Relaxed point defects in BeSnP2 (I-42d)

Each is one defect in a periodic cell, named by the atoms that it adds and removes. Nearby atoms may have rearranged, and its site needn't be the most stable one. Unless it was free, the lattice is the bulk crystal's, which may come from another functional.

P in place of one Be atom (Be11P25Sn12, charge +3), relaxed in r2SCAN+rVV10:
48
Lattice="2.6963 -8.089 -5.4219 2.6963 8.089 -5.4219 8.089 -2.6963 5.4219" pbc="T T T"
Be 5.471 -2.695 -8.142
Sn 8.126 -0.07 -8.08
Be 5.318 2.706 -8.138
P 4.047 -3.705 -6.791
P 4.049 1.631 -6.767
P 6.716 -1.627 -6.746
Sn 5.454 -5.327 -5.496
Be 8.075 2.669 -5.453
Be 8.076 -2.714 -5.433
Sn 5.367 0.003 -5.388
Sn 10.737 0.042 -5.356
Sn 5.449 5.316 -5.356
P 3.818 -6.717 -4.058
P 12.368 -4.044 -4.054
P 9.122 -1.359 -4.078
P 7.015 1.349 -4.075
P 3.762 4.025 -4.064
P 7.013 -4.036 -4.048
P 3.734 -1.354 -4.036
Be 8.095 -5.389 -2.727
Sn 5.388 -2.679 -2.706
Sn 10.722 -2.628 -2.663
Be 8.062 -0.005 -2.729
Be 2.713 0.069 -2.726
Sn 5.396 2.677 -2.723
Sn 10.706 2.656 -2.741
Be 8.08 5.299 -2.738
P 9.428 -9.683 -1.373
P 6.749 -6.458 -1.381
P 4.046 -4.349 -1.393
P 9.426 -4.327 -1.362
P 1.375 -1.106 -1.364
P 6.741 -1.065 -1.357
P 9.424 1.038 -1.353
P 6.723 4.319 -1.361
P 4.053 1.066 -1.346
Sn 8.037 2.656 -0.067
Be 10.776 -5.36 -0.01
Sn 8.085 -2.686 -0.012
P 0.007 0.001 -0.005
Be 5.411 -0.002 -0.01
Be 10.79 0 -0.014
P 6.459 -4.06 1.319
P 9.721 -1.342 1.341
P 9.715 -6.707 1.354
P 4.364 -1.349 1.371
P 6.456 1.342 1.373
Sn 8.161 0.055 2.67

P in place of one Be atom (Be11P25Sn12, charge +1), loosely relaxed in r2SCAN+rVV10:
48
Lattice="2.6963 -8.089 -5.4219 2.6963 8.089 -5.4219 8.089 -2.6963 5.4219" pbc="T T T"
Be 5.464 -2.695 -8.168
Be 5.318 2.697 -8.156
Sn 8.107 -0.053 -8.144
P 4.053 -3.697 -6.8
P 6.718 -1.632 -6.783
P 4.048 1.635 -6.77
Sn 5.46 -5.317 -5.472
Be 8.094 -2.677 -5.459
Sn 5.387 -0.006 -5.401
Be 8.08 2.678 -5.435
Sn 5.489 5.28 -5.397
P 3.794 -6.68 -4.084
P 12.379 -4.061 -4.087
P 7.057 -3.993 -4.073
P 9.122 -1.33 -4.095
P 7.031 1.344 -4.069
P 3.763 4.019 -4.076
P 3.732 -1.348 -4.037
Be 8.082 -5.372 -2.736
Sn 5.39 -2.697 -2.711
Sn 10.744 -2.627 -2.714
Be 2.707 0.044 -2.708
Be 8.066 -0.016 -2.723
Sn 5.391 2.672 -2.715
Sn 10.744 2.694 -2.683
Be 8.092 5.317 -2.711
P 6.674 -6.378 -1.43
P 4.089 -4.428 -1.423
P 9.435 -4.328 -1.377
P 6.734 4.314 -1.357
P 9.351 -9.655 -1.307
P 1.453 -1.114 -1.298
P 6.74 -1.069 -1.349
P 4.047 1.047 -1.328
P 9.414 1.026 -1.347
Sn 7.999 -7.97 0.009
Be 10.778 -5.364 -0.008
Sn 8.089 -2.699 0.005
Be 5.399 -0.032 0.008
Be 10.78 -0.011 -0.006
Sn 8.018 2.632 -0.026
P 9.713 -6.693 1.368
P 6.453 -4.057 1.353
P 4.382 -1.38 1.387
P 9.722 -1.352 1.366
P 6.419 1.298 1.41
Sn 8.126 0.017 2.727
P 8.089 -2.693 5.385

P in place of one Be atom (Be11P25Sn12, charge +2, atomic moments summing to 0.4 μB), loosely relaxed in r2SCAN+rVV10:
48
Lattice="2.6963 -8.089 -5.4219 2.6963 8.089 -5.4219 8.089 -2.6963 5.4219" pbc="T T T"
Be 5.469 -2.694 -8.154
Sn 8.124 -0.059 -8.106
Be 5.316 2.7 -8.148
P 4.051 -3.706 -6.796
P 6.721 -1.629 -6.763
P 4.043 1.635 -6.769
Sn 5.447 -5.33 -5.479
Be 8.088 -2.697 -5.444
Sn 5.374 0.002 -5.4
Sn 10.71 0.093 -5.399
Be 8.078 2.675 -5.441
Sn 5.481 5.29 -5.392
P 3.802 -6.71 -4.06
P 7.029 -4.016 -4.064
P 12.377 -4.045 -4.064
P 9.127 -1.341 -4.088
P 7.023 1.344 -4.072
P 3.769 4.028 -4.073
P 3.738 -1.354 -4.039
Be 8.087 -5.38 -2.733
Sn 5.386 -2.694 -2.699
Sn 10.732 -2.63 -2.684
Be 8.068 -0.011 -2.725
Be 2.714 0.052 -2.72
Sn 5.393 2.673 -2.723
Sn 10.733 2.681 -2.708
Be 8.082 5.315 -2.724
P 6.706 -6.409 -1.406
P 4.072 -4.399 -1.411
P 9.428 -4.329 -1.367
P 6.741 -1.067 -1.352
P 9.422 1.038 -1.351
P 6.729 4.313 -1.36
P 9.375 -9.654 -1.338
P 1.43 -1.126 -1.326
P 4.049 1.06 -1.338
Be 10.776 -5.367 -0.008
Sn 8.084 -2.697 -0.001
Be 5.403 -0.016 -0.001
Be 10.784 -0.002 -0.006
Sn 8.034 2.649 -0.044
P 6.455 -4.058 1.343
P 9.707 -6.703 1.36
P 4.368 -1.367 1.375
P 9.72 -1.347 1.357
P 6.441 1.324 1.386
Sn 8.133 0.036 2.699
P 8.094 -2.696 5.389

Be in place of one P atom (Be13P23Sn12, charge +1), loosely relaxed in r2SCAN+rVV10:
48
Lattice="2.6963 -8.089 -5.4219 2.6963 8.089 -5.4219 8.089 -2.6963 5.4219" pbc="T T T"
Sn 7.978 -0.027 -8.186
Be 5.447 -2.686 -8.124
Be 5.193 2.964 -7.884
P 4.066 -3.711 -6.805
P 6.769 -1.665 -6.722
P 4.064 1.59 -6.744
Be 2.722 -2.666 -5.455
Sn 5.243 -5.45 -5.425
Be 8.075 -2.753 -5.394
Sn 5.446 -0.018 -5.39
Sn 10.715 0.012 -5.397
Be 2.729 2.71 -5.399
Sn 5.472 5.401 -5.329
Be 4.167 -7.515 -4.814
P 6.951 -4.109 -4.086
P 3.771 -1.339 -4.06
P 7.047 1.374 -4.054
P 12.448 -4.01 -4.037
P 9.137 -1.367 -4.041
P 3.806 4.049 -4.048
Be 8.056 -5.405 -2.722
Sn 5.42 -2.679 -2.731
Sn 10.77 -2.683 -2.702
Be 8.104 0.018 -2.71
Be 2.773 0.065 -2.723
Sn 5.43 2.71 -2.683
Be 8.097 5.373 -2.709
P 9.407 -9.629 -1.379
P 6.702 -6.492 -1.397
P 9.419 -4.322 -1.359
P 6.76 -1.053 -1.356
P 4.082 -4.29 -1.334
P 4.09 1.112 -1.349
P 9.473 1.093 -1.323
P 6.775 4.337 -1.329
P 1.468 -0.955 -1.247
Be 10.392 5.046 -0.353
Be 5.43 -5.409 -0.004
Sn 8.117 -2.662 -0.002
Be 5.409 0.002 -0.018
Sn 8.077 2.688 0.022
P 9.741 -6.723 1.34
P 6.495 -4.018 1.36
P 4.393 -1.328 1.406
P 9.735 -1.321 1.372
P 6.462 1.343 1.364
Sn 8.093 -5.358 2.734
Sn 8.125 0.056 2.703

Be in place of one P atom (Be13P23Sn12, charge +3), loosely relaxed in r2SCAN+rVV10:
48
Lattice="2.6963 -8.089 -5.4219 2.6963 8.089 -5.4219 8.089 -2.6963 5.4219" pbc="T T T"
Be 5.419 -2.716 -8.161
Be 5.391 -0.154 -7.959
P 6.776 -1.43 -6.928
P 4.191 1.442 -6.943
P 4.117 -3.816 -6.712
Be 2.762 -2.687 -5.463
Be 8.13 -2.658 -5.48
Be 2.715 2.736 -5.426
Sn 5.473 -5.471 -5.336
Sn 5.463 0.007 -5.243
P 7.055 -3.98 -4.091
P 12.394 -3.996 -4.09
P 3.777 -1.366 -4.057
P 9.122 -1.259 -4.137
P 3.807 4.071 -4.11
P 7.063 1.445 -4.033
Sn 5.418 -7.724 -3.023
Sn 10.615 -2.701 -2.796
Be 8.137 -5.338 -2.739
Sn 5.431 -2.671 -2.7
Be 2.741 0.033 -2.746
Be 8.1 0.045 -2.726
Sn 5.388 2.755 -2.691
Be 2.565 -5.115 -2.57
P 9.451 -9.648 -1.423
P 6.777 -6.386 -1.398
P 4.073 -4.288 -1.352
P 1.4 -1.058 -1.407
P 6.794 -1.05 -1.377
P 4.087 1.06 -1.36
P 9.507 1.085 -1.399
P 6.786 4.373 -1.376
P 9.455 -4.33 -1.346
Be 10.587 5.16 -0.304
Sn 8.085 -8.06 -0.072
Sn 8.052 2.637 -0.089
Be 5.434 -5.353 -0.032
Sn 8.122 -2.666 -0.013
Sn 2.734 -2.641 -0.003
Be 5.458 0.002 -0.041
P 9.738 -6.729 1.279
P 6.467 -3.986 1.322
P 4.329 -1.273 1.333
P 9.78 -1.336 1.315
P 6.503 1.355 1.362
Sn 8.1 -5.352 2.646
Be 5.401 -2.642 2.678
Sn 8.175 0.028 2.672

Be in place of one P atom (Be13P23Sn12, charge -1), loosely relaxed in r2SCAN+rVV10:
48
Lattice="2.6963 -8.089 -5.4219 2.6963 8.089 -5.4219 8.089 -2.6963 5.4219" pbc="T T T"
Be 5.428 -2.668 -8.165
Be 5.236 2.86 -7.922
P 4.106 -3.74 -6.825
P 6.793 -1.649 -6.762
P 4.055 1.568 -6.738
Be 2.757 -2.721 -5.458
Sn 5.316 -5.427 -5.355
Be 8.118 -2.719 -5.421
Sn 5.446 -0.052 -5.403
Be 2.697 2.694 -5.418
Be 3.839 -6.941 -4.315
P 7.044 -4.05 -4.085
P 12.44 -4.023 -4.116
P 3.778 -1.364 -4.058
P 9.184 -1.364 -4.062
P 7.037 1.352 -4.062
P 3.79 4.038 -4.081
Sn 5.284 -7.982 -2.744
Be 8.09 -5.408 -2.725
Sn 5.431 -2.711 -2.734
Sn 10.81 -2.727 -2.735
Be 2.718 0.012 -2.708
Be 8.111 -0.01 -2.72
Sn 5.396 2.687 -2.698
P 9.453 -4.34 -1.354
P 6.751 -1.075 -1.357
P 9.461 1.073 -1.365
P 6.77 4.301 -1.358
P 6.782 -6.484 -1.342
P 4.07 -4.311 -1.331
P 1.341 -1.031 -1.348
P 4.045 1.091 -1.35
Be 10.652 5.373 -0.097
Sn 8.104 -8.131 -0.026
Be 5.439 -5.42 -0.009
Sn 8.108 -2.696 -0.007
Sn 2.696 -2.649 0.018
Be 5.376 -0.02 -0.018
Sn 8.096 2.671 0.027
P 9.794 -6.822 1.321
P 6.479 -4.054 1.337
P 6.448 1.312 1.349
P 4.291 -1.318 1.376
P 9.717 -1.341 1.363
Sn 8.137 -5.394 2.694
Be 5.363 -2.707 2.658
Sn 8.094 0.012 2.728
P 6.69 -1.659 3.989

Be in place of one P atom (Be13P23Sn12, charge -3), loosely relaxed in r2SCAN+rVV10:
48
Lattice="2.6963 -8.089 -5.4219 2.6963 8.089 -5.4219 8.089 -2.6963 5.4219" pbc="T T T"
Be 5.426 -2.653 -8.154
Be 5.379 2.628 -8.077
P 4.106 -3.738 -6.809
P 6.791 -1.62 -6.769
P 4.029 1.645 -6.728
Be 2.733 -2.727 -5.438
Be 8.099 -2.693 -5.42
Sn 5.408 -0.017 -5.432
Sn 5.229 -5.504 -5.289
Be 3.693 -6.804 -4.102
P 7.033 -4.049 -4.103
P 12.464 -3.962 -4.087
P 3.761 -1.361 -4.055
P 9.173 -1.341 -4.069
P 7.02 1.359 -4.075
P 3.793 4.08 -4.081
Sn 5.267 -7.959 -2.834
Be 8.07 -5.392 -2.73
Sn 5.399 -2.752 -2.725
Sn 10.811 -2.682 -2.702
Be 2.703 0.013 -2.698
Be 8.092 -0.006 -2.72
Sn 5.387 2.705 -2.69
P 6.749 -6.464 -1.373
P 4.003 -4.34 -1.352
P 9.445 -4.338 -1.354
P 6.742 -1.084 -1.365
P 9.433 1.072 -1.357
P 1.31 -0.985 -1.326
P 4.028 1.104 -1.341
P 6.769 4.328 -1.347
Sn 8.101 -8.072 -0.031
Be 5.41 -5.402 -0.031
Sn 8.094 -2.708 0.011
Sn 2.735 -2.6 0.002
Be 5.372 -0.021 -0.018
Be 10.763 0.018 0.018
Sn 8.11 2.706 0.051
P 9.79 -6.835 1.345
P 6.486 -4.104 1.354
P 4.355 -1.337 1.403
P 9.705 -1.324 1.377
P 6.441 1.328 1.352
Sn 8.178 -5.428 2.697
Be 5.394 -2.732 2.661
Sn 8.077 0.019 2.759
P 6.687 -1.664 4.024
Be 8.003 -2.653 5.343

Be in place of one P atom (Be13P23Sn12, charge +2, atomic moments summing to 0.6 μB), relaxed in r2SCAN+rVV10:
48
Lattice="2.6963 -8.089 -5.4219 2.6963 8.089 -5.4219 8.089 -2.6963 5.4219" pbc="T T T"
Be 5.425 -2.705 -8.142
Be 5.536 -0.148 -7.979
P 4.214 1.436 -6.927
P 4.121 -3.778 -6.751
P 6.773 -1.529 -6.826
Be 2.76 -2.681 -5.48
Be 8.133 -2.684 -5.45
Be 2.743 2.727 -5.427
Sn 5.386 -5.477 -5.311
Sn 5.471 -0.032 -5.24
P 7.056 -4.005 -4.107
P 12.418 -3.971 -4.089
P 9.133 -1.268 -4.125
P 3.817 4.078 -4.103
P 3.768 -1.371 -4.048
P 7.062 1.439 -4.046
Sn 5.294 -7.747 -3.013
Be 8.118 -5.346 -2.75
Sn 10.649 -2.695 -2.784
Sn 5.45 -2.68 -2.722
Be 2.749 0.046 -2.741
Be 8.101 0.047 -2.727
Sn 5.397 2.749 -2.687
Be 2.571 -5.134 -2.578
P 9.448 -9.641 -1.432
P 6.748 -6.408 -1.428
P 4.075 -4.283 -1.357
P 9.442 -4.326 -1.357
P 1.398 -1.051 -1.412
P 6.774 -1.035 -1.375
P 4.071 1.1 -1.364
P 9.524 1.077 -1.401
P 6.801 4.368 -1.368
Be 10.592 5.182 -0.299
Sn 8.07 -8.057 -0.08
Sn 8.088 2.641 -0.08
Be 5.437 -5.362 -0.043
Sn 8.116 -2.654 -0.025
Sn 2.736 -2.633 -0.003
Be 5.424 0.026 -0.045
P 9.741 -6.733 1.268
P 6.468 -3.984 1.315
P 9.775 -1.328 1.314
P 4.297 -1.24 1.348
P 6.505 1.363 1.349
Sn 8.109 -5.353 2.64
Be 5.391 -2.634 2.668
Sn 8.175 0.048 2.677

Be in place of one P atom (Be13P23Sn12, charge -2, atomic moments summing to 0.5 μB), loosely relaxed in r2SCAN+rVV10:
48
Lattice="2.6963 -8.089 -5.4219 2.6963 8.089 -5.4219 8.089 -2.6963 5.4219" pbc="T T T"
Be 5.422 -2.657 -8.15
Be 5.352 2.721 -8.054
P 4.097 -3.747 -6.815
P 6.792 -1.629 -6.761
P 4.056 1.612 -6.74
Be 2.734 -2.727 -5.45
Be 8.107 -2.71 -5.417
Sn 5.427 -0.032 -5.414
Be 2.697 2.698 -5.418
Sn 5.24 -5.479 -5.303
Be 3.676 -6.773 -4.105
P 7.028 -4.058 -4.098
P 12.459 -3.984 -4.105
P 3.772 -1.364 -4.061
P 9.185 -1.352 -4.063
P 7.022 1.362 -4.06
P 3.784 4.056 -4.072
Sn 5.241 -7.95 -2.799
Be 8.076 -5.401 -2.724
Sn 5.417 -2.729 -2.734
Sn 10.82 -2.698 -2.718
Be 2.706 0.004 -2.707
Be 8.102 -0.003 -2.717
Sn 5.377 2.691 -2.685
P 9.45 -4.332 -1.36
P 6.738 -1.075 -1.361
P 9.447 1.083 -1.356
P 6.766 4.306 -1.351
P 6.767 -6.48 -1.349
P 4.046 -4.312 -1.337
P 1.331 -1.043 -1.349
P 4.019 1.097 -1.338
Sn 8.108 -8.099 -0.023
Be 5.426 -5.401 -0.019
Sn 8.099 -2.695 -0.007
Sn 2.711 -2.645 0.016
Be 5.361 -0.019 -0.016
Sn 8.106 2.693 0.05
P 6.47 -4.05 1.345
P 6.439 1.318 1.346
P 9.766 -6.802 1.351
P 4.287 -1.306 1.397
P 9.707 -1.335 1.365
Sn 8.133 -5.398 2.688
Be 5.369 -2.693 2.669
Sn 8.082 0.017 2.736
P 6.707 -1.655 4.02
Be 8.03 -2.674 5.352

Be in place of one Sn atom (Be13P24Sn11, charge -2), relaxed in r2SCAN+rVV10:
48
Lattice="2.6963 -8.089 -5.4219 2.6963 8.089 -5.4219 8.089 -2.6963 5.4219" pbc="T T T"
Be 5.44 -2.658 -8.077
Be 5.36 2.649 -8.079
Sn 8.008 -0.05 -8.037
P 4.054 -3.769 -6.762
P 6.586 -1.488 -6.6
P 4.204 1.484 -6.61
Be 8.037 -2.671 -5.458
Be 2.754 2.659 -5.458
Sn 5.411 -5.396 -5.409
Be 2.741 -2.644 -5.39
Be 5.395 -0.001 -5.43
Sn 10.781 0.01 -5.401
Be 8.041 2.634 -5.417
Sn 5.392 5.377 -5.416
P 3.922 -1.194 -4.231
P 6.869 1.194 -4.238
P 3.776 -6.746 -4.053
P 7.014 -4.028 -4.049
P 12.414 -4.041 -4.049
P 9.187 -1.381 -4.049
P 3.765 4.043 -4.043
Sn 5.338 -2.625 -2.782
Be 2.75 -0.038 -2.788
Be 8.045 0.021 -2.792
Sn 5.429 2.613 -2.8
Be 8.092 -5.393 -2.715
Sn 10.781 2.692 -2.707
Be 8.07 5.378 -2.719
Sn 10.86 -2.648 -2.623
P 6.74 -6.473 -1.362
P 4.054 -4.301 -1.375
P 9.446 -4.323 -1.353
P 1.378 -1.073 -1.378
P 6.739 -1.073 -1.367
P 4.037 1.072 -1.366
P 9.426 1.051 -1.37
P 6.704 4.293 -1.379
P 9.425 -9.718 -1.348
Sn 8.077 -2.706 -0.01
Be 0.017 -0.008 -0.008
Be 5.38 -0.008 -0.009
Sn 8.095 2.706 -0.005
P 6.446 -4.068 1.349
P 9.707 -1.347 1.35
P 9.731 -6.735 1.377
P 4.283 -1.332 1.384
P 6.469 1.342 1.353
Sn 8.095 0.001 2.721

Be in place of one Sn atom (Be13P24Sn11, charge -1, atomic moments summing to 0.6 μB), loosely relaxed in r2SCAN+rVV10:
48
Lattice="2.6963 -8.089 -5.4219 2.6963 8.089 -5.4219 8.089 -2.6963 5.4219" pbc="T T T"
Be 5.424 -2.657 -8.067
Sn 8.019 -0.031 -8.059
Be 5.372 2.659 -8.082
P 4.05 -3.776 -6.773
P 6.585 -1.483 -6.629
P 4.215 1.483 -6.629
Sn 5.406 -5.396 -5.406
Be 8.038 -2.666 -5.431
Be 2.734 -2.642 -5.385
Be 5.398 0.003 -5.375
Be 8.049 2.639 -5.416
Be 2.741 2.655 -5.43
Sn 5.397 5.387 -5.416
P 3.927 -1.204 -4.244
P 6.872 1.201 -4.241
P 3.771 -6.746 -4.061
P 7.011 -4.028 -4.059
P 12.416 -4.043 -4.064
P 9.184 -1.367 -4.059
P 3.767 4.04 -4.056
Sn 5.342 -2.628 -2.775
Be 2.75 -0.039 -2.771
Be 8.048 0.013 -2.766
Sn 5.425 2.616 -2.778
Be 8.09 -5.396 -2.711
Sn 10.784 2.694 -2.711
Be 8.073 5.381 -2.718
Sn 10.854 -2.656 -2.629
P 9.423 -9.72 -1.352
P 6.741 -6.472 -1.358
P 4.053 -4.301 -1.373
P 9.443 -4.324 -1.365
P 1.376 -1.074 -1.378
P 6.735 -1.074 -1.37
P 9.431 1.048 -1.378
P 4.036 1.065 -1.368
P 6.702 4.303 -1.382
Sn 8.098 -8.076 0.018
Sn 8.069 -2.713 -0.01
Be 0.018 -0.005 -0.012
Be 5.384 -0.01 -0.002
Sn 8.092 2.7 0.002
P 9.707 -1.361 1.338
P 6.465 1.342 1.349
P 9.735 -6.734 1.378
P 6.442 -4.071 1.352
P 4.287 -1.332 1.383
Sn 8.092 -0.007 2.717

Sn in place of one Be atom (Be11P24Sn13, charge +2), relaxed in r2SCAN+rVV10:
48
Lattice="2.6963 -8.089 -5.4219 2.6963 8.089 -5.4219 8.089 -2.6963 5.4219" pbc="T T T"
Be 5.429 -2.757 -8.09
Sn 8.158 -0.051 -8.054
Be 5.357 2.752 -8.084
P 6.731 -1.634 -6.764
P 4.053 1.632 -6.766
P 4.049 -3.766 -6.746
Sn 5.488 -5.335 -5.449
Be 8.093 -2.693 -5.431
Sn 5.404 0.007 -5.422
Sn 10.744 0.061 -5.376
Be 8.082 2.682 -5.438
Sn 5.425 5.316 -5.378
P 3.788 -1.349 -4.085
P 9.146 -1.347 -4.075
P 7.019 1.352 -4.072
P 3.749 4.023 -4.063
P 7.044 -4.006 -4.044
P 3.939 -6.581 -3.897
P 12.229 -4.205 -3.904
Be 2.76 0.041 -2.784
Sn 10.724 2.626 -2.772
Be 8.021 5.336 -2.791
Be 8.094 -5.38 -2.721
Sn 5.394 -2.678 -2.705
Be 8.073 -0.005 -2.728
Sn 5.392 2.686 -2.727
Sn 10.704 -2.647 -2.63
P 9.27 -9.563 -1.535
P 1.505 -1.229 -1.529
P 6.753 -6.435 -1.351
P 4.061 -4.325 -1.351
P 6.746 -1.067 -1.356
P 9.42 1.046 -1.352
P 4.048 1.065 -1.36
P 6.723 4.333 -1.374
P 9.407 -4.328 -1.326
Sn 8.003 2.646 -0.065
Be 10.785 -5.374 -0.004
Sn 8.068 -2.691 0.009
Be 5.397 -0.009 -0.025
Be 10.783 -0.007 -0.013
P 9.733 -6.736 1.348
P 6.447 -4.058 1.336
P 4.314 -1.343 1.327
P 9.711 -1.346 1.34
P 6.426 1.343 1.348
Sn 8.136 0.074 2.643
Sn 8.086 -2.695 5.421
